Relaxed point defects in TiSn2O6 (P42/mnm)

Each is one defect in a periodic cell, named by the atoms that it adds and removes. Nearby atoms may have rearranged, and its site needn't be the most stable one. Unless it was free, the lattice is the bulk crystal's, which may come from another functional.

Ti in place of one O atom (O59Sn20Ti11, charge +3, atomic moments summing to 0.9 μB), loosely relaxed in r2SCAN:
90
Lattice="-4.7039 0 -9.3832 -4.7039 -9.4079 0 -9.4079 4.7039 0" pbc="T T T"
Ti -9.162 -6.927 -9.379
O -10.745 -1.508 -9.381
Ti -9.403 -0.071 -9.38
Ti -14.134 0.082 -9.381
O -12.725 1.494 -9.379
Ti -14.142 4.305 -9.382
O -10.058 -8.327 -8.054
O -8.701 -5.612 -8.049
O -13.211 -5.666 -7.859
O -14.885 -3.845 -7.884
Sn -16.313 -2.447 -7.854
O -8.511 -0.934 -7.865
O -13.205 -0.818 -7.885
O -10.27 0.871 -7.898
O -15.016 0.962 -7.869
O -13.185 3.808 -7.868
Sn -11.832 -7.124 -7.791
O -10.35 -3.725 -7.773
Sn -11.842 -2.291 -7.792
Sn -11.688 2.328 -7.82
Sn -7.096 -2.38 -7.748
O -15.568 -1.437 -6.251
O -7.898 -7.989 -6.162
O -10.868 -6.198 -6.222
Sn -14.062 -4.735 -6.223
Sn -9.438 -4.744 -6.237
O -12.659 -3.255 -6.185
O -7.967 -3.311 -6.182
O -10.894 -1.428 -6.186
O -6.17 -1.38 -6.223
Sn -14.112 0.034 -6.248
Sn -9.419 -0.03 -6.234
Sn -4.677 0.032 -6.242
O -7.919 1.367 -6.181
O -12.635 1.464 -6.207
O -10.848 3.265 -6.202
Ti -7.018 -7.065 -4.731
O -13.136 -5.687 -4.668
O -8.444 -5.696 -4.714
O -10.363 -3.762 -4.683
O -15.021 -3.735 -4.687
O -5.669 -3.742 -4.699
Ti -11.753 -2.357 -4.677
Ti -7.063 -2.338 -4.674
O -13.184 -0.971 -4.695
O -8.482 -0.984 -4.677
O -3.761 -0.992 -4.705
O -10.344 0.989 -4.692
O -5.625 0.97 -4.696
Ti -7.038 2.342 -4.663
Ti -11.758 2.362 -4.717
O -7.906 -8.043 -3.198
O -10.835 -6.169 -3.177
O -6.164 -6.195 -3.157
Sn -9.374 -4.73 -3.159
Sn -4.733 -4.742 -3.156
O -12.627 -3.255 -3.204
O -7.959 -3.252 -3.196
O -6.187 -1.427 -3.199
O -12.656 1.39 -3.212
O -7.927 1.446 -3.174
O -10.864 3.326 -3.161
Sn -14.077 -4.673 -3.133
O -10.88 -1.414 -3.146
Sn -9.416 0.034 -3.136
Sn -4.699 -0.027 -3.147
Sn -7.13 -7.118 -1.591
O -5.646 -3.708 -1.625
Sn -2.388 -2.375 -1.638
Sn -7.142 -2.285 -1.584
Sn -6.986 2.316 -1.56
O -8.509 -5.656 -1.529
O -10.196 -3.839 -1.497
Sn -11.609 -2.419 -1.544
O -3.808 -0.94 -1.522
O -8.504 -0.818 -1.499
O -5.566 0.861 -1.485
O -10.31 0.965 -1.509
O -8.47 3.81 -1.51
O -5.347 -8.328 -1.317
O -4.003 -5.598 -1.334
O -10.784 -6.088 -0.001
O -6.205 -6.063 -0.001
Ti -9.323 -4.766 0
Ti -4.901 -4.203 -0.011
O -7.945 -3.34 0.001
O -3.333 -3.254 -0.003
O -1.477 -1.431 0
O -10.708 -1.32 0
O -3.236 1.299 -0.001

Ti in place of one O atom (O59Sn20Ti11, charge +5, atomic moments summing to 0.7 μB), loosely relaxed in r2SCAN:
90
Lattice="-4.7039 0 -9.3832 -4.7039 -9.4079 0 -9.4079 4.7039 0" pbc="T T T"
O -17.426 -3.27 -9.38
O -7.973 1.307 -9.382
O -10.825 -6.137 -9.338
O -6.081 -1.33 -9.344
O -10.365 -3.74 -8.006
O -13.116 3.775 -7.963
Sn -11.906 -7.076 -7.857
O -13.257 -5.597 -7.897
O -15.038 -3.785 -7.897
Sn -7.07 -2.386 -7.872
Sn -16.384 -2.28 -7.881
Sn -11.847 -2.317 -7.86
O -8.522 -0.966 -7.905
O -13.26 -0.884 -7.869
O -15.005 0.916 -7.902
O -10.244 0.859 -7.857
Sn -11.659 2.298 -7.84
O -10.048 -8.3 -7.56
O -8.707 -5.78 -7.602
Sn -14.134 -4.677 -6.302
Sn -9.553 -4.278 -6.299
Sn -4.619 -0.467 -6.28
Sn -9.379 -0.098 -6.266
Sn -14.11 0.074 -6.276
Ti -9.437 -7.06 -6.15
O -10.953 -6.009 -6.194
O -12.657 -3.282 -6.21
O -7.896 -3.256 -6.202
O -10.828 -1.557 -6.215
O -15.583 -1.457 -6.185
O -6.246 -1.501 -6.214
O -7.912 1.418 -6.178
O -12.682 1.547 -6.204
O -10.844 3.269 -6.204
O -8.579 -5.872 -4.866
O -5.358 1.064 -4.89
O -13.231 -5.657 -4.692
O -15.097 -3.725 -4.731
O -5.639 -3.735 -4.688
Ti -11.85 -2.311 -4.693
O -8.461 -1.001 -4.673
O -13.193 -0.945 -4.734
O -10.308 0.933 -4.731
Ti -11.624 2.312 -4.684
Ti -6.795 -6.922 -4.551
O -10.387 -3.738 -4.606
Ti -7.065 -2.371 -4.614
O -3.652 -0.956 -4.637
Ti -7.331 2.372 -4.604
O -7.874 -7.923 -3.205
O -10.88 -6.221 -3.239
O -12.706 -3.254 -3.215
O -7.938 -3.345 -3.21
O -10.937 -1.424 -3.209
O -6.139 -1.405 -3.221
O -7.953 1.395 -3.174
O -12.57 1.453 -3.187
O -10.818 3.257 -3.178
O -6.124 -6.061 -3.115
Sn -9.437 -4.771 -3.143
Sn -14.154 -4.666 -3.122
Sn -4.623 -4.624 -3.144
Sn -9.448 -0.053 -3.13
Sn -4.616 0.028 -3.132
Sn -11.776 -2.356 -1.592
Sn -7.081 -2.346 -1.584
O -5.581 -8.482 -1.489
Sn -7.075 -7.078 -1.521
O -8.519 -5.629 -1.532
O -3.85 -5.627 -1.526
O -10.345 -3.829 -1.542
O -5.604 -3.787 -1.508
Sn -2.315 -2.34 -1.539
O -8.544 -0.936 -1.529
O -3.792 -0.938 -1.51
O -10.257 0.945 -1.515
O -5.545 0.902 -1.546
Sn -7.002 2.327 -1.548
O -8.473 3.808 -1.515
Ti -14.01 -4.722 -0.088
Ti -9.431 -4.679 -0.052
Ti -4.766 -4.713 -0.093
O -10.773 -6.118 -0.014
O -3.289 -3.4 -0.006
O -8.049 -3.302 -0.036
O -6.155 -1.367 -0.03
O -10.854 -1.334 -0.048
Ti -4.731 -0.085 -0.022
Ti -9.384 0.048 -0.033
O -7.954 1.362 -0.01

Sn in place of one O atom (O59Sn21Ti10, charge +2), loosely relaxed in r2SCAN:
90
Lattice="-4.7039 0 -9.3832 -4.7039 -9.4079 0 -9.4079 4.7039 0" pbc="T T T"
O -6.131 -1.367 -9.339
O -13.101 3.715 -8.176
O -10.299 -8.396 -7.948
Sn -11.864 -7.041 -7.868
O -13.237 -5.564 -7.866
O -8.532 -5.502 -7.907
O -15.055 -3.784 -7.896
O -10.382 -3.78 -7.907
Sn -7.135 -2.417 -7.854
Sn -16.432 -2.257 -7.867
O -8.522 -0.926 -7.901
O -15.029 0.903 -7.887
Sn -11.605 2.319 -7.896
Sn -11.786 -2.317 -7.838
O -13.199 -0.85 -7.85
O -10.269 0.859 -7.836
O -10.705 -6.29 -6.258
Sn -14.145 -4.647 -6.283
Sn -9.478 -4.586 -6.288
Sn -9.351 -0.062 -6.259
Sn -14.11 0.053 -6.262
O -12.829 1.716 -6.262
Sn -9.198 -7.833 -6.235
O -12.699 -3.203 -6.201
O -8.009 -3.249 -6.189
O -6.278 -1.559 -6.201
O -10.842 -1.464 -6.205
O -15.555 -1.423 -6.178
Sn -4.366 -1.047 -6.222
O -7.966 1.472 -6.2
O -10.907 3.296 -6.197
O -8.496 -5.71 -4.77
O -13.178 -5.61 -4.739
O -10.419 -3.76 -4.693
O -15.136 -3.717 -4.722
O -5.625 -3.701 -4.678
Ti -11.777 -2.313 -4.721
O -8.457 -0.953 -4.661
O -13.141 -0.878 -4.722
O -10.331 0.924 -4.734
Ti -6.869 -6.863 -4.573
Ti -7.114 -2.36 -4.634
O -5.689 1.093 -4.594
Ti -7.216 2.326 -4.619
Ti -11.548 2.373 -4.559
O -3.641 -1.146 -4.323
O -7.95 -7.889 -3.239
O -10.942 -6.101 -3.197
Sn -9.447 -4.73 -3.159
O -7.985 -3.297 -3.196
O -12.689 -3.179 -3.225
O -10.884 -1.439 -3.192
O -6.192 -1.415 -3.204
O -8.015 1.46 -3.177
O -6.113 -6.068 -3.134
Sn -14.083 -4.634 -3.138
Sn -4.618 -4.606 -3.127
Sn -9.449 -0.022 -3.109
Sn -4.726 0.062 -3.114
O -12.45 1.344 -3.124
O -10.716 3.222 -3.141
O -5.639 -8.487 -1.559
Sn -11.772 -2.336 -1.575
Sn -7.072 -2.349 -1.577
Sn -7.073 2.402 -1.558
Sn -7.096 -7.07 -1.549
O -8.504 -5.581 -1.543
O -3.838 -5.607 -1.513
O -10.327 -3.797 -1.528
O -5.596 -3.746 -1.544
Sn -2.325 -2.317 -1.516
O -8.523 -0.916 -1.521
O -3.796 -0.879 -1.503
O -5.624 0.927 -1.507
O -10.252 0.951 -1.475
O -8.499 3.85 -1.548
Ti -4.712 -9.369 0
O -10.713 -6.117 -0.047
O -6.164 -6.063 -0.016
Ti -4.746 -4.729 -0.043
Ti -9.412 -4.649 -0.049
O -12.73 -3.254 -0.027
O -8.038 -3.277 -0.011
O -3.337 -3.314 -0.042
O -10.789 -1.365 -0.033
O -6.131 -1.371 -0.02
Ti -9.37 0.04 -0.019
Ti -4.723 -0.046 -0.036
O -7.936 1.349 -0.017
O -3.36 1.398 -0.014

Sn in place of one O atom (O59Sn21Ti10, charge +4), loosely relaxed in r2SCAN:
90
Lattice="-4.7039 0 -9.3832 -4.7039 -9.4079 0 -9.4079 4.7039 0" pbc="T T T"
Sn -9.079 -7.257 -9.379
O -10.785 -6.153 -9.375
O -15.493 -6.086 -9.381
Ti -14.09 -4.695 -9.379
O -8.017 1.364 -9.379
Ti -14.158 4.159 -9.382
O -10.241 -8.484 -7.986
O -8.537 -5.663 -7.932
O -13.223 -5.592 -7.882
O -15.006 -3.793 -7.881
O -8.506 -0.934 -7.875
O -13.245 -0.848 -7.889
O -15.054 0.894 -7.865
O -10.286 0.861 -7.899
O -13.182 3.794 -7.863
Sn -11.89 -7.109 -7.785
O -10.337 -3.78 -7.836
Sn -11.819 -2.293 -7.827
Sn -11.666 2.341 -7.812
Sn -7.123 -2.413 -7.735
Sn -16.209 -2.204 -7.703
O -7.907 -7.911 -6.244
O -10.867 -6.204 -6.247
Sn -9.435 -4.757 -6.228
Sn -14.102 -4.703 -6.232
O -7.992 -3.31 -6.156
O -12.682 -3.236 -6.227
O -10.883 -1.449 -6.213
O -6.145 -1.438 -6.216
Sn -9.421 -0.033 -6.241
Sn -4.68 0.037 -6.246
Sn -14.06 0.089 -6.221
O -7.973 1.419 -6.164
O -12.614 1.489 -6.216
O -10.842 3.28 -6.203
O -6.094 -6.066 -6.074
Ti -7.084 -7.081 -4.659
Ti -11.737 -7.037 -4.681
O -8.467 -5.699 -4.681
O -13.118 -5.624 -4.676
O -10.408 -3.782 -4.7
O -15.052 -3.731 -4.678
O -5.65 -3.718 -4.67
Ti -11.786 -2.373 -4.741
Ti -7.046 -2.332 -4.683
O -13.151 -0.962 -4.691
O -8.421 -0.94 -4.701
O -3.739 -0.947 -4.71
O -10.336 1.007 -4.707
O -5.639 0.972 -4.702
Ti -11.721 2.38 -4.693
O -10.778 -1.377 -3.309
O -7.96 -8.015 -3.189
O -10.83 -6.149 -3.183
Sn -4.735 -4.76 -3.155
O -3.273 -3.303 -3.232
O -7.977 -3.243 -3.185
O -6.188 -1.443 -3.175
Sn -9.352 0.076 -3.166
O -7.912 1.485 -3.168
O -10.847 3.286 -3.167
O -6.177 -6.201 -3.128
Sn -14.081 -4.659 -3.132
Sn -9.405 -4.688 -3.146
O -12.629 -3.187 -3.133
Sn -4.719 -0.039 -3.148
Sn -11.51 -2.2 -1.684
Sn -7.182 -7.097 -1.578
Sn -2.413 -2.41 -1.647
Sn -7.13 -2.312 -1.579
Sn -6.96 2.341 -1.568
O -8.524 -5.591 -1.499
O -10.312 -3.796 -1.493
O -5.632 -3.778 -1.55
O -8.542 -0.852 -1.495
O -3.8 -0.935 -1.519
O -10.343 0.898 -1.522
O -5.579 0.863 -1.493
O -8.471 3.8 -1.518
O -5.536 -8.481 -1.39
O -3.837 -5.658 -1.442
Ti -4.823 -4.351 -0.001
O -8.005 -3.304 -0.002
O -3.34 -3.293 -0.001
O -6.086 -1.452 -0.015
O -1.494 -1.543 0
O -10.78 -1.366 -0.001
Ti -4.706 -0.074 -0.005
Ti -9.379 0.111 -0.002
O -8.061 1.52 -0.001

Sn in place of one O atom (O59Sn21Ti10, charge +6), loosely relaxed in r2SCAN:
90
Lattice="-4.7039 0 -9.3832 -4.7039 -9.4079 0 -9.4079 4.7039 0" pbc="T T T"
O -10.865 -6.029 -9.372
O -12.631 1.415 -9.358
Ti -9.38 -9.4 -9.3
O -17.351 -3.293 -9.348
O -6.123 -1.336 -9.309
Sn -16.217 -2.23 -7.992
Sn -11.94 -7.038 -7.88
O -13.272 -5.554 -7.884
O -15.002 -3.778 -7.87
O -10.241 -3.807 -7.942
Sn -11.746 -2.35 -7.87
Sn -7.189 -2.381 -7.861
O -13.286 -0.972 -7.949
O -8.609 -0.959 -7.924
O -10.247 0.916 -7.896
Sn -11.563 2.414 -7.873
O -10.292 -8.374 -7.816
O -14.901 1.078 -7.773
O -13.171 3.777 -7.789
O -8.603 -6.124 -7.469
Sn -14.088 -4.618 -6.257
Sn -9.475 -4.577 -6.273
Sn -14.06 -0.129 -6.304
Sn -9.405 -0.03 -6.296
O -12.601 1.483 -6.252
Sn -9.465 -7.531 -6.198
O -10.938 -6.128 -6.212
O -7.922 -3.351 -6.199
O -12.607 -3.244 -6.216
O -15.603 -1.526 -6.186
O -10.885 -1.438 -6.23
O -6.47 -1.316 -6.224
O -7.987 1.462 -6.191
O -10.796 3.298 -6.192
Sn -4.601 -1.78 -6.149
O -5.465 -3.527 -4.865
O -8.582 -5.959 -4.835
O -13.243 -5.631 -4.667
O -15.066 -3.693 -4.673
O -10.321 -3.727 -4.668
Ti -11.727 -2.331 -4.707
O -13.194 -0.979 -4.71
O -8.568 -1.002 -4.671
O -3.621 -0.882 -4.694
O -10.293 0.99 -4.717
O -5.65 1.023 -4.682
Ti -7.264 -2.331 -4.636
Ti -7.335 2.361 -4.611
Ti -11.44 2.458 -4.595
Ti -6.802 -6.91 -4.469
O -6.189 -1.431 -3.273
O -7.866 -7.935 -3.211
O -10.96 -6.125 -3.219
Sn -4.57 -4.544 -3.217
O -7.937 -3.372 -3.219
O -12.629 -3.244 -3.224
O -10.935 -1.387 -3.205
Sn -4.679 0.02 -3.172
O -7.996 1.425 -3.164
O -12.517 1.521 -3.204
O -6.13 -5.951 -3.13
Sn -9.471 -4.768 -3.13
Sn -9.48 -0.002 -3.102
O -10.783 3.328 -3.112
Sn -14.071 -4.622 -3.045
O -3.874 -5.59 -1.562
O -5.584 -3.7 -1.61
Sn -11.803 -2.328 -1.594
Sn -7.098 -2.291 -1.603
O -5.604 0.912 -1.565
Sn -7.044 2.38 -1.562
Sn -7.061 -7.074 -1.517
O -8.52 -5.631 -1.546
O -10.284 -3.737 -1.521
Sn -2.338 -2.299 -1.506
O -8.535 -0.869 -1.517
O -3.815 -0.905 -1.544
O -10.238 1.027 -1.495
O -5.55 -8.427 -1.448
O -8.512 3.824 -1.436
Ti -4.858 -4.637 -0.206
O -10.763 -6.045 -0.062
Ti -9.375 -4.661 -0.076
O -10.859 -1.187 -0.124
Ti -4.752 -0.025 -0.064
O -3.292 -3.414 -0.017
O -7.956 -3.331 -0.046
O -6.139 -1.375 -0.043
Ti -9.33 0.155 -0.04
O -3.326 1.36 -0.027

Sn in place of one O atom (O59Sn21Ti10, charge +3, atomic moments summing to 0.8 μB), loosely relaxed in r2SCAN:
90
Lattice="-4.7039 0 -9.3832 -4.7039 -9.4079 0 -9.4079 4.7039 0" pbc="T T T"
Ti -9.429 -9.349 -9.374
O -6.114 -1.366 -9.334
O -13.079 3.763 -8.095
O -10.297 -8.413 -7.891
Sn -11.872 -7.048 -7.863
O -13.242 -5.565 -7.868
O -8.543 -5.569 -7.868
O -15.056 -3.783 -7.89
O -10.364 -3.779 -7.919
Sn -7.134 -2.415 -7.856
Sn -16.39 -2.245 -7.902
O -13.21 -0.859 -7.859
O -8.523 -0.932 -7.91
O -15.028 0.908 -7.879
Sn -11.59 2.322 -7.891
Sn -11.786 -2.32 -7.84
O -10.269 0.85 -7.84
O -10.732 -6.263 -6.251
Sn -14.138 -4.645 -6.278
Sn -9.481 -4.564 -6.286
Sn -9.351 -0.073 -6.265
Sn -14.119 0.03 -6.266
O -12.823 1.702 -6.254
Sn -9.213 -7.739 -6.206
O -12.691 -3.21 -6.203
O -7.995 -3.245 -6.188
O -15.58 -1.456 -6.191
O -10.844 -1.467 -6.206
O -6.3 -1.508 -6.209
Sn -4.393 -1.115 -6.236
O -7.979 1.472 -6.196
O -10.889 3.287 -6.195
O -8.511 -5.732 -4.788
O -13.182 -5.619 -4.728
O -10.412 -3.754 -4.686
O -15.123 -3.721 -4.707
O -5.63 -3.701 -4.696
Ti -11.778 -2.312 -4.721
O -8.461 -0.96 -4.66
O -13.155 -0.888 -4.722
O -10.33 0.929 -4.733
O -5.694 1.032 -4.65
Ti -6.863 -6.89 -4.554
Ti -7.131 -2.375 -4.622
Ti -7.235 2.325 -4.623
Ti -11.523 2.366 -4.568
O -3.618 -1.029 -4.414
O -7.955 -7.88 -3.229
O -10.923 -6.138 -3.21
Sn -9.451 -4.741 -3.16
O -7.982 -3.303 -3.194
O -12.687 -3.19 -3.225
O -10.892 -1.428 -3.2
O -6.174 -1.434 -3.211
O -12.501 1.411 -3.155
O -8.013 1.456 -3.176
O -6.115 -6.068 -3.132
Sn -14.079 -4.641 -3.122
Sn -4.624 -4.6 -3.133
Sn -9.442 -0.031 -3.106
Sn -4.733 0.066 -3.12
O -10.734 3.236 -3.14
Sn -7.064 -2.35 -1.573
Sn -11.775 -2.339 -1.588
Sn -7.07 2.401 -1.558
O -5.631 -8.481 -1.539
Sn -7.098 -7.066 -1.539
O -8.504 -5.581 -1.542
O -3.832 -5.601 -1.521
O -10.331 -3.802 -1.532
O -5.598 -3.762 -1.535
Sn -2.328 -2.317 -1.514
O -8.506 -0.905 -1.518
O -3.794 -0.879 -1.517
O -5.629 0.922 -1.511
O -10.256 0.956 -1.489
O -8.494 3.855 -1.523
Ti -9.405 -4.652 -0.052
O -10.78 -1.35 -0.066
O -10.719 -6.111 -0.046
O -6.155 -6.076 -0.004
Ti -4.745 -4.741 -0.044
O -8.036 -3.279 -0.012
O -3.326 -3.332 -0.036
O -12.727 -3.242 -0.011
O -6.127 -1.376 -0.019
Ti -4.723 -0.051 -0.041
Ti -9.361 0.058 -0.026
O -7.948 1.378 -0.005
O -3.355 1.391 -0.012

Sn in place of one O atom (O59Sn21Ti10, charge +5, atomic moments summing to 0.8 μB), loosely relaxed in r2SCAN:
90
Lattice="-4.7039 0 -9.3832 -4.7039 -9.4079 0 -9.4079 4.7039 0" pbc="T T T"
O -10.876 -6.047 -9.379
O -17.371 -3.295 -9.358
O -12.632 1.412 -9.36
O -6.129 -1.339 -9.314
Ti -4.701 0.002 -9.316
Sn -16.309 -2.227 -7.964
O -10.304 -8.384 -7.867
Sn -11.916 -7.037 -7.861
O -13.255 -5.546 -7.878
O -15.024 -3.759 -7.876
O -10.281 -3.774 -7.927
Sn -11.743 -2.337 -7.858
O -13.27 -0.944 -7.932
O -8.612 -0.946 -7.922
O -10.244 0.924 -7.896
Sn -11.561 2.414 -7.876
O -8.597 -5.789 -7.766
Sn -7.203 -2.376 -7.85
O -13.178 3.759 -7.802
O -14.872 1.146 -7.701
Sn -14.101 -4.614 -6.263
Sn -9.472 -4.607 -6.285
Sn -14.066 -0.148 -6.281
Sn -9.406 -0.017 -6.291
Sn -9.344 -7.711 -6.217
O -10.819 -6.223 -6.232
O -6.223 -6.206 -6.198
O -7.957 -3.309 -6.181
O -12.639 -3.212 -6.212
Sn -4.626 -1.844 -6.199
O -10.898 -1.411 -6.213
O -6.472 -1.294 -6.215
O -12.583 1.463 -6.235
O -7.994 1.471 -6.19
O -10.803 3.296 -6.188
O -8.544 -5.849 -4.82
O -5.483 -3.54 -4.847
O -13.198 -5.614 -4.692
O -15.074 -3.692 -4.68
O -10.349 -3.735 -4.689
Ti -11.736 -2.333 -4.701
O -13.209 -0.973 -4.672
O -8.56 -0.982 -4.666
O -3.673 -0.936 -4.711
O -10.3 0.99 -4.708
O -5.686 1.033 -4.665
Ti -7.267 -2.327 -4.639
Ti -7.276 2.349 -4.619
Ti -11.472 2.438 -4.598
Ti -6.851 -6.922 -4.495
O -6.187 -1.448 -3.251
O -7.902 -7.937 -3.224
O -10.947 -6.117 -3.211
Sn -4.606 -4.547 -3.165
O -7.941 -3.35 -3.208
O -12.631 -3.239 -3.212
O -10.909 -1.398 -3.2
Sn -4.704 0.005 -3.189
O -7.996 1.441 -3.169
O -12.526 1.501 -3.192
O -6.149 -5.98 -3.142
Sn -9.456 -4.76 -3.149
Sn -14.067 -4.633 -3.071
Sn -9.468 0.005 -3.099
O -10.793 3.322 -3.126
Sn -11.781 -2.332 -1.588
Sn -7.054 -2.332 -1.588
O -5.606 0.914 -1.568
Sn -7.043 2.386 -1.563
O -5.569 -8.445 -1.468
Sn -7.077 -7.074 -1.532
O -8.519 -5.615 -1.543
O -3.854 -5.609 -1.544
O -10.283 -3.746 -1.531
O -5.565 -3.743 -1.538
Sn -2.341 -2.309 -1.509
O -8.504 -0.872 -1.513
O -3.815 -0.9 -1.549
O -10.237 1.012 -1.486
O -8.517 3.821 -1.454
O -10.761 -6.042 -0.062
Ti -4.774 -4.748 -0.082
Ti -9.379 -4.638 -0.066
O -10.818 -1.231 -0.093
Ti -4.749 -0.016 -0.073
Ti -9.302 0.106 -0.054
O -3.269 -3.403 -0.012
O -7.984 -3.301 -0.032
O -6.145 -1.355 -0.034
O -3.331 1.374 -0.021
